Relaxed point defects in Ca5Sn2As6 (Pbam)

Each is one defect in a periodic cell, named by the atoms that it adds and removes. Nearby atoms may have rearranged, and its site needn't be the most stable one. Unless it was free, the lattice is the bulk crystal's, which may come from another functional.

One As vacancy (As35Ca30Sn12, charge +3), relaxed in r2SCAN+rVV10:
77
Lattice="-11.8062 0 0 0 0 -12.3708 0 -13.5768 0" pbc="T T T"
Ca -5.916 -6.79 -12.361
Ca -7.339 -3.501 -12.362
As -1.545 -10.915 -12.309
As -7.432 -9.549 -12.348
As -4.404 -4.083 -12.33
As -10.206 -2.628 -12.2
As -5.418 -12.259 -10.308
Sn -2.645 -12.261 -10.311
As -11.068 -8.484 -10.308
Sn -8.49 -8.239 -10.31
As -3.885 -7.958 -10.307
As -7.957 -5.669 -10.31
Sn -3.336 -5.386 -10.305
As -0.752 -5.286 -10.307
As -2.006 -1.164 -10.305
As -6.547 -1.055 -10.305
Sn -9.366 -0.86 -10.309
As -10.202 -2.626 -8.416
As -1.543 -10.913 -8.317
As -7.43 -9.547 -8.274
Ca -5.918 -6.789 -8.259
As -4.403 -4.083 -8.278
Ca -7.337 -3.5 -8.267
Ca -4.475 -10.025 -8.186
Ca -1.513 -7.696 -8.237
Ca -10.283 -5.86 -8.223
Ca -1.4 -3.312 -8.232
Ca -0.101 -0.065 -8.17
Ca -10.381 -10.262 -8.14
Ca -4.32 -1.014 -8.102
Ca -7.312 -12.649 -7.923
As -9.839 -12.498 -6.245
Sn -2.485 -12.143 -6.162
As -10.997 -8.255 -6.17
Sn -8.406 -8.236 -6.181
As -3.918 -7.892 -6.189
As -7.895 -5.671 -6.201
Sn -3.396 -5.334 -6.185
As -0.807 -5.323 -6.191
Sn -9.306 -1.499 -6.208
As -6.71 -1.539 -6.169
As -1.982 -1.143 -6.157
As -5.054 -12.065 -6.147
Ca -7.416 -12.716 -4.118
As -1.451 -10.837 -4.125
Ca -10.334 -10.302 -4.124
Ca -4.422 -10.014 -4.121
As -7.378 -9.538 -4.124
Ca -1.515 -7.678 -4.123
Ca -5.904 -6.787 -4.121
Ca -10.29 -5.882 -4.125
As -4.423 -4.056 -4.117
Ca -7.367 -3.556 -4.124
Ca -1.452 -3.306 -4.123
As -10.334 -2.749 -4.12
Ca -4.385 -0.925 -4.127
Ca -11.797 -0.025 -4.124
As -5.059 -12.059 -2.094
Sn -2.489 -12.144 -2.088
As -11.006 -8.246 -2.08
Sn -8.412 -8.239 -2.066
As -3.909 -7.892 -2.055
Sn -3.389 -5.333 -2.054
As -6.714 -1.537 -2.076
As -1.981 -1.141 -2.084
As -9.836 -12.49 -2.003
As -7.892 -5.678 -2.048
As -0.8 -5.305 -2.05
Sn -9.308 -1.494 -2.035
Ca -7.316 -12.645 -0.317
Ca -10.39 -10.256 -0.11
Ca -4.475 -10.019 -0.053
Ca -4.324 -1.009 -0.146
Ca -0.1 -0.06 -0.079
Ca -1.514 -7.692 -0.006
Ca -10.282 -5.854 -0.019
Ca -1.407 -3.307 -0.004

One As vacancy (As35Ca30Sn12, charge +1), relaxed in r2SCAN+rVV10:
77
Lattice="-11.8062 0 0 0 0 -12.3708 0 -13.5768 0" pbc="T T T"
Ca -7.347 -3.542 -12.354
Ca -11.802 -0.004 -12.367
As -1.452 -10.797 -12.33
As -7.413 -9.504 -12.3
Ca -5.988 -6.825 -12.298
As -4.385 -4.071 -12.32
Ca -1.425 -3.294 -12.345
As -9.792 -12.459 -10.311
As -5.087 -12.071 -10.307
Sn -2.515 -12.12 -10.31
Sn -8.821 -8.304 -10.31
As -3.899 -7.925 -10.307
As -8.073 -5.749 -10.312
As -0.671 -5.522 -10.309
Sn -3.314 -5.413 -10.31
As -6.688 -1.512 -10.312
Sn -9.258 -1.44 -10.306
As -1.986 -1.107 -10.307
As -1.457 -10.801 -8.286
As -7.411 -9.504 -8.323
Ca -5.989 -6.823 -8.32
As -4.385 -4.072 -8.298
Ca -7.347 -3.542 -8.274
Ca -1.429 -3.292 -8.273
Ca -11.804 -0.004 -8.25
Ca -7.38 -12.675 -8.245
Ca -10.295 -10.389 -8.205
Ca -4.474 -10.05 -8.243
As -10.315 -2.699 -8.241
Ca -4.369 -0.896 -8.246
Ca -1.639 -7.673 -8.123
Ca -10.272 -5.757 -8.122
As -11 -8.296 -6.268
As -9.794 -12.47 -6.175
As -5.072 -12.063 -6.185
Sn -2.489 -12.091 -6.193
Sn -8.397 -8.254 -6.226
As -3.956 -7.878 -6.179
As -7.887 -5.68 -6.18
Sn -3.421 -5.318 -6.184
As -0.828 -5.269 -6.17
As -6.686 -1.518 -6.199
Sn -9.265 -1.45 -6.176
As -1.981 -1.084 -6.199
Ca -11.797 -13.568 -4.124
Ca -7.402 -12.673 -4.128
As -1.468 -10.806 -4.124
Ca -10.35 -10.294 -4.127
Ca -4.453 -10.042 -4.116
As -7.41 -9.517 -4.121
Ca -1.541 -7.661 -4.126
Ca -5.926 -6.783 -4.122
Ca -10.278 -5.892 -4.125
As -4.431 -4.024 -4.12
Ca -7.359 -3.523 -4.128
Ca -1.462 -3.235 -4.124
As -10.318 -2.735 -4.12
Ca -4.379 -0.878 -4.121
As -9.79 -12.471 -2.076
As -5.062 -12.084 -2.056
Sn -2.481 -12.091 -2.051
As -3.953 -7.877 -2.062
As -7.891 -5.681 -2.071
Sn -3.416 -5.318 -2.062
As -0.825 -5.262 -2.08
As -6.682 -1.522 -2.053
Sn -9.26 -1.449 -2.068
As -11.013 -8.307 -1.976
Sn -8.408 -8.252 -2.02
As -1.974 -1.084 -2.046
Ca -1.641 -7.674 -0.123
Ca -10.274 -5.754 -0.125
Ca -7.373 -12.675 -0.004
Ca -10.293 -10.395 -0.048
Ca -4.474 -10.052 0.001
As -10.312 -2.698 -0.001
Ca -4.36 -0.898 0.001

One As vacancy (As35Ca30Sn12, charge -1), relaxed in r2SCAN+rVV10:
77
Lattice="-11.8062 0 0 0 0 -12.3708 0 -13.5768 0" pbc="T T T"
Ca -4.443 -10.056 -12.369
Ca -1.537 -7.69 -12.367
Ca -1.444 -3.2 -12.363
Sn -9.494 -1.633 -10.53
As -9.786 -12.485 -10.311
As -5.083 -12.078 -10.314
Sn -2.502 -12.116 -10.312
As -11.005 -8.296 -10.305
Sn -8.42 -8.24 -10.304
As -3.892 -7.881 -10.305
As -7.923 -5.664 -10.339
Sn -3.352 -5.32 -10.313
As -0.762 -5.228 -10.339
As -6.783 -1.46 -10.331
As -1.957 -1.093 -10.321
Ca -7.49 -12.776 -8.313
Ca -10.339 -10.342 -8.255
As -7.383 -9.53 -8.253
Ca -5.909 -6.77 -8.252
As -4.422 -4.04 -8.264
Ca -7.392 -3.478 -8.297
Ca -4.416 -0.895 -8.263
Ca -11.746 -0.018 -8.26
As -1.474 -10.838 -8.241
Ca -4.447 -10.059 -8.246
Ca -1.494 -7.683 -8.228
Ca -10.291 -5.848 -8.234
Ca -1.428 -3.244 -8.227
As -10.316 -2.735 -8.224
As -9.785 -12.493 -6.188
As -5.12 -12.056 -6.188
Sn -2.535 -12.13 -6.19
As -10.987 -8.281 -6.186
Sn -8.408 -8.233 -6.186
As -3.927 -7.889 -6.188
As -7.877 -5.673 -6.191
Sn -3.406 -5.326 -6.185
As -0.832 -5.308 -6.183
Sn -9.295 -1.503 -6.176
As -6.692 -1.546 -6.194
As -2.001 -1.098 -6.184
Ca -7.482 -12.772 -4.069
As -1.474 -10.841 -4.14
Ca -10.339 -10.338 -4.119
Ca -4.444 -10.057 -4.13
As -7.382 -9.531 -4.122
Ca -1.493 -7.686 -4.137
Ca -5.907 -6.773 -4.122
Ca -10.287 -5.853 -4.136
As -4.416 -4.039 -4.105
Ca -7.382 -3.488 -4.095
Ca -1.425 -3.24 -4.143
As -10.305 -2.736 -4.116
Ca -4.414 -0.894 -4.109
Ca -11.742 -0.016 -4.109
As -9.778 -12.475 -2.072
As -5.084 -12.059 -2.059
Sn -2.505 -12.12 -2.068
As -11.01 -8.302 -2.061
Sn -8.423 -8.241 -2.068
As -3.887 -7.877 -2.066
Sn -3.343 -5.317 -2.059
As -6.735 -1.489 -2.062
As -7.924 -5.665 -2.041
As -0.75 -5.207 -2.031
As -1.945 -1.095 -2.042
Sn -9.438 -1.609 -1.842
Ca -11.743 -13.5 -0.001
Ca -7.491 -12.734 -0.006
As -1.467 -10.825 -0.008
Ca -10.328 -10.329 0
As -7.38 -9.522 -0.002
Ca -5.897 -6.776 -0.002
Ca -10.313 -6.047 0
As -4.386 -4.031 -0.001
Ca -7.327 -3.474 -0.009
Ca -4.441 -0.873 0

One Ca vacancy (As36Ca29Sn12, charge -2), loosely relaxed in r2SCAN+rVV10:
77
Lattice="-11.8062 0 0 0 0 -12.3708 0 -13.5768 0" pbc="T T T"
As -10.345 -2.735 -12.368
As -9.802 -12.468 -10.298
Sn -2.531 -12.118 -10.33
As -5.115 -12.019 -10.322
As -11.092 -8.482 -10.252
Sn -8.526 -8.161 -10.345
As -3.851 -7.884 -10.302
As -7.78 -5.701 -10.254
Sn -3.36 -5.329 -10.302
As -0.785 -5.213 -10.299
As -6.701 -1.576 -10.33
Sn -9.283 -1.447 -10.337
As -2.02 -1.102 -10.312
Ca -7.414 -12.681 -8.261
As -1.488 -10.85 -8.25
Ca -4.454 -10.023 -8.253
As -7.409 -9.509 -8.297
Ca -1.497 -7.677 -8.263
Ca -10.283 -5.89 -8.335
Ca -7.372 -3.562 -8.25
As -10.331 -2.737 -8.264
Ca -4.413 -0.897 -8.262
Ca -0.013 -0.009 -8.258
Ca -10.333 -10.339 -8.198
Ca -5.891 -6.796 -8.246
As -4.431 -4.041 -8.241
Ca -1.472 -3.263 -8.242
As -9.811 -12.509 -6.191
Sn -2.547 -12.123 -6.192
As -5.127 -12.042 -6.183
As -10.996 -8.256 -6.184
Sn -8.407 -8.252 -6.188
As -3.889 -7.888 -6.184
As -7.913 -5.689 -6.189
Sn -3.377 -5.319 -6.189
As -0.791 -5.288 -6.193
Sn -9.292 -1.491 -6.184
As -6.712 -1.516 -6.191
As -2.018 -1.102 -6.188
Ca -10.331 -10.341 -4.179
Ca -7.414 -12.682 -4.117
As -1.489 -10.851 -4.138
Ca -4.455 -10.021 -4.111
As -7.411 -9.507 -4.08
Ca -1.497 -7.675 -4.107
Ca -5.892 -6.796 -4.128
Ca -10.283 -5.885 -4.053
As -4.429 -4.04 -4.134
Ca -7.371 -3.561 -4.13
Ca -1.471 -3.264 -4.138
As -10.331 -2.736 -4.1
Ca -4.413 -0.898 -4.109
Ca -0.011 -0.008 -4.12
As -9.802 -12.469 -2.079
Sn -2.532 -12.118 -2.054
As -11.098 -8.49 -2.122
As -3.849 -7.882 -2.065
As -7.788 -5.701 -2.125
Sn -3.359 -5.327 -2.074
As -0.785 -5.211 -2.083
As -2.019 -1.101 -2.063
As -5.118 -12.022 -2.047
Sn -8.531 -8.161 -2.031
As -6.701 -1.578 -2.048
Sn -9.282 -1.446 -2.031
Ca -7.398 -12.673 -0.004
As -1.476 -10.821 -0.009
Ca -10.333 -10.345 0.001
Ca -4.403 -9.971 0.001
As -7.428 -9.476 -0.004
Ca -1.138 -7.434 0.001
Ca -5.888 -6.79 -0.003
As -4.446 -4.062 -0.001
Ca -7.511 -3.662 -0.004
Ca -1.448 -3.285 -0.003
Ca -4.43 -0.926 -0.001
Ca -0.001 -0.006 -0.002

One Sn vacancy (As36Ca30Sn11, charge -4), relaxed in r2SCAN+rVV10:
77
Lattice="-11.8062 0 0 0 0 -12.3708 0 -13.5768 0" pbc="T T T"
As -1.491 -10.834 -12.362
Ca -1.491 -7.667 -12.365
Ca -10.342 -10.298 -12.301
Ca -4.384 -0.899 -12.325
Ca -7.579 -12.917 -12.205
Ca -7.408 -3.388 -12.247
As -10.257 -2.674 -12.192
Ca -11.616 -0.025 -12.215
As -9.761 -12.31 -10.311
Sn -2.583 -12.128 -10.316
As -5.164 -11.875 -10.315
Sn -8.387 -8.266 -10.312
As -10.972 -8.043 -10.309
As -3.918 -7.848 -10.311
As -7.84 -5.709 -10.313
Sn -3.431 -5.255 -10.313
As -0.855 -5.332 -10.312
As -6.392 -1.56 -10.312
As -1.975 -1.081 -10.309
Ca -7.583 -12.915 -8.416
Ca -7.407 -3.388 -8.384
As -10.257 -2.672 -8.418
Ca -11.617 -0.026 -8.406
As -1.493 -10.833 -8.273
Ca -10.342 -10.296 -8.32
Ca -10.271 -5.745 -8.251
Ca -4.385 -0.898 -8.301
Ca -4.448 -10.031 -8.219
As -7.377 -9.551 -8.229
Ca -1.492 -7.669 -8.247
Ca -5.91 -6.753 -8.247
As -4.453 -4.005 -8.23
Ca -1.355 -3.24 -8.228
Sn -9.396 -1.585 -6.258
As -9.822 -12.523 -6.189
As -5.093 -12.11 -6.2
Sn -2.503 -12.141 -6.208
As -10.996 -8.29 -6.176
Sn -8.416 -8.24 -6.199
As -3.928 -7.905 -6.169
As -7.892 -5.671 -6.194
Sn -3.417 -5.327 -6.201
As -0.841 -5.341 -6.176
As -6.769 -1.513 -6.178
As -1.977 -1.112 -6.188
Ca -7.51 -12.792 -4.129
As -1.477 -10.844 -4.135
Ca -10.351 -10.356 -4.128
Ca -4.463 -10.102 -4.127
As -7.403 -9.549 -4.126
Ca -1.531 -7.682 -4.123
Ca -5.92 -6.792 -4.125
Ca -10.3 -5.902 -4.13
As -4.449 -4.054 -4.123
Ca -7.402 -3.504 -4.127
Ca -1.473 -3.272 -4.133
As -10.365 -2.796 -4.121
Ca -4.417 -0.901 -4.121
Ca -11.78 -0.034 -4.129
As -9.828 -12.523 -2.065
As -5.084 -12.111 -2.057
Sn -2.496 -12.144 -2.055
As -11.006 -8.294 -2.071
Sn -8.424 -8.237 -2.055
As -3.922 -7.904 -2.082
As -7.895 -5.671 -2.06
Sn -3.407 -5.327 -2.052
As -0.832 -5.31 -2.081
As -6.772 -1.508 -2.076
As -1.972 -1.116 -2.063
Sn -9.402 -1.584 -1.984
Ca -4.447 -10.031 -0.037
As -7.379 -9.549 -0.03
Ca -5.908 -6.752 -0.006
Ca -10.272 -5.742 -0.002
As -4.451 -4.003 -0.023
Ca -1.355 -3.236 -0.018

One Sn vacancy (As36Ca30Sn11, charge -3, atomic moments summing to 0.5 μB), relaxed in r2SCAN+rVV10:
77
Lattice="-11.8062 0 0 0 0 -12.3708 0 -13.5768 0" pbc="T T T"
As -1.521 -10.842 -12.354
Ca -1.493 -7.676 -12.369
Ca -7.656 -12.849 -12.274
Ca -10.37 -10.277 -12.294
Ca -7.367 -3.353 -12.262
As -10.21 -2.655 -12.151
Ca -11.617 -0.021 -12.214
As -9.796 -12.287 -10.311
As -5.212 -12.151 -10.317
Sn -2.564 -12.175 -10.314
Sn -8.384 -8.249 -10.312
As -10.96 -8.014 -10.31
As -3.909 -7.889 -10.311
As -7.834 -5.675 -10.313
Sn -3.415 -5.288 -10.313
As -0.852 -5.338 -10.311
As -6.397 -1.276 -10.312
As -1.988 -1.116 -10.307
As -10.212 -2.655 -8.46
Ca -7.656 -12.851 -8.354
Ca -7.367 -3.353 -8.372
Ca -11.617 -0.023 -8.409
As -1.519 -10.839 -8.279
Ca -10.368 -10.275 -8.327
Ca -4.482 -10.086 -8.238
As -7.389 -9.543 -8.229
Ca -1.494 -7.676 -8.243
Ca -5.91 -6.764 -8.247
Ca -10.256 -5.732 -8.248
As -4.43 -4.032 -8.23
Ca -1.322 -3.248 -8.229
Ca -4.357 -0.928 -8.201
Sn -9.401 -1.585 -6.262
As -9.842 -12.52 -6.181
As -5.089 -12.118 -6.192
Sn -2.498 -12.14 -6.201
As -10.996 -8.279 -6.179
Sn -8.417 -8.232 -6.194
As -3.93 -7.918 -6.182
As -7.887 -5.664 -6.2
Sn -3.415 -5.342 -6.19
As -0.845 -5.34 -6.174
As -6.769 -1.502 -6.17
As -1.966 -1.114 -6.19
Ca -7.516 -12.786 -4.129
As -1.471 -10.84 -4.135
Ca -10.351 -10.347 -4.129
Ca -4.461 -10.1 -4.127
As -7.401 -9.545 -4.125
Ca -1.519 -7.699 -4.123
Ca -5.922 -6.794 -4.126
Ca -10.301 -5.895 -4.128
As -4.449 -4.056 -4.122
Ca -7.403 -3.51 -4.127
Ca -1.471 -3.269 -4.131
As -10.362 -2.794 -4.122
Ca -4.411 -0.896 -4.126
Ca -11.781 -0.034 -4.129
As -9.845 -12.518 -2.075
As -5.082 -12.119 -2.064
Sn -2.493 -12.142 -2.064
As -11.006 -8.286 -2.07
Sn -8.425 -8.23 -2.059
As -3.919 -7.918 -2.069
As -7.889 -5.666 -2.054
Sn -3.402 -5.344 -2.062
As -0.834 -5.306 -2.078
As -6.773 -1.498 -2.086
As -1.958 -1.115 -2.059
Sn -9.407 -1.584 -1.981
Ca -4.357 -0.929 -0.054
Ca -4.481 -10.084 -0.015
As -7.392 -9.543 -0.028
Ca -5.908 -6.766 -0.007
Ca -10.258 -5.728 -0.001
As -4.427 -4.034 -0.025
Ca -1.323 -3.241 -0.013

One interstitial As atom (As37Ca30Sn12, charge +1), relaxed in r2SCAN+rVV10:
79
Lattice="-11.8062 0 0 0 0 -12.3708 0 -13.5768 0" pbc="T T T"
Ca -10.27 -10.364 -12.361
Ca -7.347 -3.556 -12.359
Ca -1.458 -3.298 -12.361
As -10.317 -2.738 -12.363
Ca -4.377 -0.919 -12.365
As -9.807 -12.512 -10.311
Sn -2.512 -12.153 -10.323
As -5.085 -12.05 -10.312
As -0.511 -9.551 -10.313
Sn -8.139 -8.368 -10.301
As -4.032 -7.876 -10.305
As -10.724 -7.83 -10.294
As -7.9 -5.749 -10.307
As -0.838 -5.356 -10.317
Sn -3.437 -5.341 -10.308
Sn -9.26 -1.476 -10.305
As -6.681 -1.528 -10.311
As -1.988 -1.129 -10.31
Ca -7.395 -12.734 -8.253
Ca -10.267 -10.359 -8.262
Ca -7.345 -3.554 -8.266
Ca -1.452 -3.295 -8.266
Ca -4.371 -0.918 -8.256
As -1.452 -10.859 -8.194
Ca -4.406 -10.063 -8.232
As -7.312 -9.609 -8.157
Ca -1.625 -7.631 -8.24
Ca -5.901 -6.798 -8.214
As -4.418 -4.054 -8.227
As -10.311 -2.733 -8.239
Ca -11.793 -0.024 -8.238
Ca -10.276 -5.8 -8.131
As -9.796 -12.495 -6.18
As -5.121 -12.124 -6.182
As -11.02 -8.338 -6.223
Sn -8.437 -8.261 -6.176
As -3.908 -7.903 -6.166
As -7.905 -5.701 -6.174
Sn -3.385 -5.343 -6.171
As -0.802 -5.276 -6.176
As -6.687 -1.554 -6.186
Sn -9.268 -1.471 -6.171
As -1.989 -1.151 -6.189
Sn -2.565 -12.204 -6.116
Ca -7.457 -12.693 -4.114
As -1.502 -10.882 -4.128
Ca -10.369 -10.332 -4.116
Ca -4.465 -10.062 -4.125
As -7.407 -9.546 -4.12
Ca -1.52 -7.708 -4.115
Ca -5.913 -6.808 -4.123
Ca -10.3 -5.911 -4.12
As -4.427 -4.065 -4.124
Ca -7.368 -3.562 -4.123
Ca -1.453 -3.286 -4.122
As -10.319 -2.759 -4.115
Ca -4.421 -0.96 -4.122
Ca -11.796 -0.029 -4.125
As -9.806 -12.497 -2.063
Sn -2.58 -12.217 -2.14
As -5.136 -12.088 -2.073
Sn -8.427 -8.259 -2.057
As -3.916 -7.898 -2.076
As -7.898 -5.702 -2.069
Sn -3.394 -5.341 -2.072
As -0.81 -5.296 -2.076
As -6.692 -1.564 -2.062
Sn -9.269 -1.474 -2.061
As -2.015 -1.165 -2.065
As -11.008 -8.326 -2.015
As -1.464 -10.869 -0.096
As -7.309 -9.611 -0.077
Ca -10.278 -5.8 -0.119
Ca -7.392 -12.741 -0.005
Ca -4.401 -10.058 -0.017
Ca -1.619 -7.632 0.001
Ca -5.902 -6.797 -0.024
As -4.424 -4.052 -0.012
Ca -11.8 -0.029 -0.012

One interstitial As atom (As37Ca30Sn12, charge +3), relaxed in r2SCAN+rVV10:
79
Lattice="-11.8062 0 0 0 0 -12.3708 0 -13.5768 0" pbc="T T T"
Ca -1.452 -3.315 -12.355
Ca -5.927 -6.798 -12.347
As -4.399 -4.083 -12.289
Ca -7.356 -3.541 -12.332
As -9.354 -12.382 -10.29
As -5.177 -12.096 -10.318
Sn -2.637 -12.126 -10.34
As -11.491 -11.297 -10.31
As -11.214 -8.782 -10.314
Sn -8.518 -8.342 -10.317
As -3.906 -7.946 -10.316
As -8.129 -5.776 -10.314
Sn -3.287 -5.438 -10.315
As -0.651 -5.448 -10.318
Sn -9.343 -1.521 -10.303
As -6.777 -1.397 -10.309
As -1.94 -1.066 -10.313
Ca -4.489 -10.035 -8.255
Ca -5.93 -6.791 -8.292
As -4.399 -4.075 -8.342
Ca -7.347 -3.52 -8.279
Ca -1.449 -3.321 -8.275
Ca -4.349 -0.939 -8.255
As -1.526 -10.891 -8.166
As -7.424 -9.529 -8.242
Ca -1.557 -7.72 -8.181
As -10.349 -2.707 -8.2
Ca -0.054 -0.034 -8.158
Ca -7.309 -12.687 -8.094
Ca -10.294 -5.757 -8.094
Ca -10.27 -10.273 -7.858
As -5.111 -12.057 -6.178
Sn -8.37 -8.176 -6.16
As -3.948 -7.883 -6.207
As -7.849 -5.632 -6.194
Sn -3.446 -5.313 -6.212
As -0.864 -5.316 -6.193
As -6.668 -1.536 -6.186
As -2.021 -1.166 -6.179
As -9.8 -12.521 -6.146
Sn -2.558 -12.202 -6.118
As -10.971 -8.126 -6.14
Sn -9.251 -1.484 -6.149
Ca -7.413 -12.665 -4.118
As -1.501 -10.854 -4.132
Ca -10.36 -10.27 -4.13
Ca -4.45 -10.002 -4.137
As -7.386 -9.519 -4.128
Ca -1.561 -7.636 -4.134
Ca -5.889 -6.769 -4.129
Ca -10.3 -5.836 -4.133
As -4.437 -4.042 -4.129
Ca -7.346 -3.544 -4.12
Ca -1.477 -3.298 -4.127
As -10.324 -2.745 -4.109
Ca -4.418 -0.958 -4.118
Ca -0.015 -0.03 -4.116
Sn -2.601 -12.195 -2.153
As -9.782 -12.516 -2.105
As -5.158 -12.034 -2.106
Sn -8.379 -8.181 -2.09
As -10.982 -8.12 -2.124
As -3.95 -7.878 -2.061
As -7.846 -5.644 -2.062
Sn -3.442 -5.315 -2.053
As -0.859 -5.316 -2.071
Sn -9.24 -1.48 -2.075
As -2.031 -1.154 -2.067
As -6.668 -1.588 -2.041
Ca -10.305 -10.27 -0.399
Ca -7.318 -12.699 -0.159
As -1.569 -10.86 -0.154
Ca -10.301 -5.748 -0.17
Ca -1.576 -7.722 -0.09
Ca -0.06 -0.007 -0.088
Ca -4.501 -10.036 -0.02
As -7.438 -9.541 -0.017
As -10.356 -2.698 -0.032
Ca -4.364 -0.953 -0.004

One interstitial As atom (As37Ca30Sn12, charge -1), loosely relaxed in r2SCAN+rVV10:
79
Lattice="-11.8062 0 0 0 0 -12.3708 0 -13.5768 0" pbc="T T T"
Ca -1.58 -7.684 -12.354
Ca -1.458 -3.299 -12.369
Ca -4.364 -0.906 -12.367
Ca -10.316 -10.307 -12.314
Ca -7.344 -3.556 -12.348
As -9.846 -12.51 -10.309
As -5.072 -12.084 -10.309
Sn -2.488 -12.132 -10.317
As -0.374 -9.37 -10.319
Sn -8.117 -8.302 -10.308
As -4.013 -7.889 -10.309
As -10.597 -7.606 -10.29
As -7.77 -5.691 -10.306
Sn -3.422 -5.352 -10.31
As -0.833 -5.321 -10.314
Sn -9.283 -1.464 -10.302
As -6.7 -1.496 -10.309
As -1.993 -1.128 -10.306
Ca -10.31 -10.287 -8.309
Ca -1.567 -7.677 -8.268
Ca -7.338 -3.558 -8.274
Ca -4.372 -0.916 -8.257
Ca -7.397 -12.711 -8.242
As -1.479 -10.871 -8.186
Ca -4.392 -10.082 -8.226
As -7.298 -9.603 -8.186
Ca -5.874 -6.803 -8.216
As -4.417 -4.057 -8.232
Ca -1.46 -3.301 -8.244
As -10.315 -2.722 -8.22
Ca -0.041 -0.006 -8.21
Ca -10.255 -5.777 -8.085
As -9.816 -12.484 -6.193
Sn -2.644 -12.252 -6.202
As -5.233 -12.001 -6.16
As -10.997 -8.318 -6.204
Sn -8.416 -8.286 -6.185
As -3.905 -7.905 -6.162
As -7.879 -5.721 -6.167
Sn -3.395 -5.347 -6.171
As -0.813 -5.333 -6.171
As -6.668 -1.629 -6.185
Sn -9.246 -1.451 -6.168
As -2.066 -1.229 -6.163
Ca -7.429 -12.7 -4.125
As -1.559 -10.961 -4.149
Ca -10.397 -10.355 -4.123
Ca -4.456 -10.077 -4.113
As -7.405 -9.56 -4.116
Ca -1.516 -7.753 -4.125
Ca -5.905 -6.826 -4.118
Ca -10.308 -5.942 -4.123
As -4.439 -4.081 -4.113
Ca -7.377 -3.587 -4.117
Ca -1.467 -3.311 -4.125
As -10.317 -2.759 -4.125
Ca -4.418 -0.951 -4.108
Ca -0.045 -0.048 -4.133
As -9.822 -12.49 -2.059
Sn -2.606 -12.248 -2.081
As -5.194 -12.073 -2.091
Sn -8.431 -8.282 -2.053
As -3.899 -7.909 -2.076
As -7.887 -5.722 -2.071
Sn -3.385 -5.351 -2.068
As -0.802 -5.32 -2.082
As -6.696 -1.612 -2.056
Sn -9.269 -1.461 -2.068
As -2.039 -1.227 -2.082
As -11.011 -8.339 -2.028
Ca -10.263 -5.785 -0.152
As -1.48 -10.883 -0.093
As -7.301 -9.606 -0.062
Ca -7.4 -12.721 -0.012
Ca -4.395 -10.099 -0.03
Ca -5.876 -6.805 -0.027
As -4.417 -4.056 -0.015
As -10.32 -2.728 -0.002
Ca -0.041 -0.012 -0.036

One interstitial As atom (As37Ca30Sn12, charge -3), loosely relaxed in r2SCAN+rVV10:
79
Lattice="-11.8062 0 0 0 0 -12.3708 0 -13.5768 0" pbc="T T T"
As -1.494 -10.797 -12.364
Ca -4.455 -10.038 -12.367
Ca -4.344 -0.83 -12.356
Ca -11.757 -13.541 -12.316
Ca -10.379 -10.206 -12.325
Ca -7.471 -3.416 -12.29
As -9.735 -12.132 -10.315
As -5.114 -12.074 -10.313
Sn -2.521 -12.12 -10.312
Sn -8.428 -8.244 -10.312
As -11.016 -8.021 -10.308
As -3.924 -7.842 -10.317
As -7.86 -5.695 -10.309
As -0.87 -5.349 -10.319
Sn -3.466 -5.242 -10.301
As -5.607 -2.468 -10.312
Sn -9.951 -1.496 -10.293
As -1.944 -1.081 -10.31
As -7.408 -0.854 -10.311
Ca -11.766 -13.542 -8.306
As -1.492 -10.807 -8.254
Ca -10.377 -10.207 -8.301
Ca -4.452 -10.031 -8.266
Ca -7.46 -3.419 -8.324
Ca -4.361 -0.832 -8.264
Ca -7.509 -12.503 -8.174
As -7.373 -9.462 -8.229
Ca -1.559 -7.64 -8.231
Ca -5.889 -6.73 -8.217
Ca -10.277 -5.868 -8.21
As -4.498 -3.987 -8.177
Ca -1.496 -3.292 -8.206
As -10.405 -2.897 -8.005
As -9.835 -12.448 -6.19
Sn -2.518 -12.089 -6.188
As -5.105 -12.044 -6.186
As -10.984 -8.267 -6.172
Sn -8.396 -8.214 -6.165
As -3.928 -7.971 -6.164
As -7.874 -5.663 -6.169
Sn -3.382 -5.396 -6.18
As -0.799 -5.304 -6.151
As -6.704 -1.498 -6.2
Sn -9.289 -1.447 -6.181
As -1.997 -1.065 -6.183
Ca -11.793 -13.563 -4.126
Ca -7.441 -12.692 -4.123
As -1.469 -10.806 -4.137
Ca -10.344 -10.303 -4.132
Ca -4.448 -10.064 -4.121
As -7.391 -9.543 -4.111
Ca -1.544 -7.652 -4.129
Ca -5.883 -6.79 -4.114
Ca -10.298 -5.86 -4.142
As -4.393 -4.096 -4.095
Ca -7.343 -3.504 -4.11
Ca -1.456 -3.257 -4.139
As -10.307 -2.702 -4.129
Ca -4.392 -0.901 -4.109
As -9.84 -12.444 -2.072
As -5.087 -12.083 -2.071
Sn -2.498 -12.087 -2.067
As -11.008 -8.296 -2.082
Sn -8.419 -8.205 -2.083
As -3.916 -7.969 -2.092
As -7.914 -5.649 -2.075
As -0.763 -5.241 -2.113
Sn -9.312 -1.457 -2.054
As -1.973 -1.063 -2.068
Sn -3.345 -5.4 -2.034
As -6.723 -1.471 -2.033
As -10.407 -2.888 -0.196
Ca -7.513 -12.509 -0.084
Ca -10.289 -5.868 -0.07
As -7.379 -9.459 -0.032
Ca -1.56 -7.643 -0.002
Ca -5.896 -6.724 -0.029
As -4.5 -3.976 -0.041
Ca -1.495 -3.279 -0.04
